Relaxed surfaces of ZnMg3S4 (P3m1)

Miller indices refer to the conventional cell with roughly a = 4.0 Å, c = 12.8 Å. A slab's termination, or an adsorbate's site, needn't be the most stable one. Unless it was free, the lattice is the bulk crystal's, which may come from another functional.

A (10-10) slab (9 Mg, 12 S and 3 Zn atoms), relaxed in r2SCAN with the first 8 atoms held:
24
Lattice="3.9656 0 0 0 12.8663 0 0 0 22.3335" pbc="T T F"
Zn 0 0.035 10.594
S 0 2.374 10.594
Mg 0 6.453 10.594
S 0 8.905 10.594
Mg 1.983 3.176 11.739
S 1.983 5.63 11.739
Mg 1.983 9.726 11.739
S 1.983 12.189 11.739
S 1.983 2.428 7.042
S 1.983 9.011 7.022
Mg 1.983 6.751 7.509
Zn 1.983 0.36 7.782
Mg 0 3.131 8.212
Mg 0 9.664 8.202
S 0 5.634 8.258
S 0 12.166 8.366
Zn 1.983 0.021 14.038
S 1.983 2.416 14.067
Mg 1.983 6.398 14.139
S 1.983 8.905 14.063
Mg 0 3.49 14.84
Mg 0 10.026 14.763
S 0 12.322 15.135
S 0 5.756 15.335

A (11-20) slab (18 Mg, 24 S and 6 Zn atoms), relaxed in r2SCAN:
48
Lattice="6.8687 0 0 0 12.8663 0 0 0 24.2341" pbc="T T F"
S 2.192 2.329 7.018
S 4.676 5.619 6.976
S 2.182 8.922 6.988
S 4.623 12.216 7.249
Mg 4.3 3.327 7.424
Mg 2.595 6.639 7.428
Mg 4.259 9.895 7.513
Zn 2.621 0.259 7.758
Mg 1.143 3.131 9.031
Mg 5.742 6.363 9.01
Mg 1.119 9.653 9.027
S 5.705 2.37 9.143
S 1.196 5.6 9.102
S 5.687 8.837 9.134
Zn 5.729 0.01 9.168
S 1.137 12.133 9.236
S 2.284 2.353 11.077
S 4.612 5.606 11.079
Mg 2.301 6.4 11.144
S 2.276 8.858 11.064
S 4.579 12.137 11.138
Zn 2.298 0.002 11.182
Mg 4.586 3.149 11.163
Mg 4.583 9.659 11.169
Zn 5.732 0.002 13.052
Mg 1.152 3.149 13.071
Mg 5.735 6.4 13.09
Mg 1.149 9.659 13.065
S 1.145 12.137 13.096
S 5.719 2.353 13.157
S 1.178 5.606 13.155
S 5.71 8.858 13.17
S 4.571 12.133 14.998
Zn 2.295 0.01 15.066
S 2.271 2.37 15.092
S 4.63 5.6 15.132
S 2.253 8.837 15.1
Mg 4.578 3.131 15.203
Mg 2.308 6.363 15.224
Mg 4.554 9.653 15.207
Zn 6.055 0.259 16.477
Mg 0.824 9.895 16.721
Mg 0.866 3.327 16.81
Mg 6.029 6.639 16.806
S 1.188 12.216 16.985
S 5.626 2.329 17.216
S 5.616 8.922 17.246
S 1.241 5.619 17.258

A (11-21) slab (18 Mg, 24 S and 6 Zn atoms), relaxed in r2SCAN with the first 18 atoms held:
48
Lattice="6.8687 0 0 3.4343 13.0182 0 0 0 25.7043" pbc="T T F"
Mg 1.145 2.233 10.706
S 8.013 4.658 11.079
Mg 5.724 5.471 11.205
S 5.724 7.895 11.578
Mg 8.013 8.707 11.703
S 8.013 11.14 12.078
Zn 5.724 11.845 12.187
S 2.29 1.139 12.543
Mg 4.579 1.931 12.665
S 4.579 4.356 13.039
Mg 2.29 5.169 13.164
S 2.29 7.593 13.538
Mg 4.579 8.405 13.663
S 4.579 10.838 14.038
Zn 9.158 11.543 14.147
S 5.724 0.837 14.503
Mg 1.145 1.629 14.625
S 1.145 4.054 14.999
S 8.124 6.37 7.013
Mg 5.842 6.439 7.489
S 5.412 8.748 7.487
Mg 7.812 8.816 7.861
S 8.02 11.416 8.264
S 2.228 1.655 8.591
Zn 6.136 12.472 8.836
Mg 4.343 2.577 8.999
S 4.604 4.969 9.037
Mg 2.252 5.858 9.104
Mg 4.603 9.053 9.669
S 2.37 8.198 9.789
Zn 9.146 12.059 10.13
S 4.563 11.439 10.243
S 5.715 1.408 10.582
Mg 5.683 4.784 15.186
S 5.664 7.259 15.556
Mg 7.997 7.933 15.64
S 7.925 10.421 15.86
Zn 5.762 11.312 15.93
S 2.38 0.585 16.511
Mg 4.704 1.443 16.687
Mg 2.588 4.827 16.781
S 4.67 3.799 17.14
Mg 4.248 8.058 17.281
Zn 9.202 11.189 17.5
S 2.176 7.023 17.628
S 4.525 10.412 17.86
Mg 4.464 12.833 18.266
S 5.599 0.122 18.593
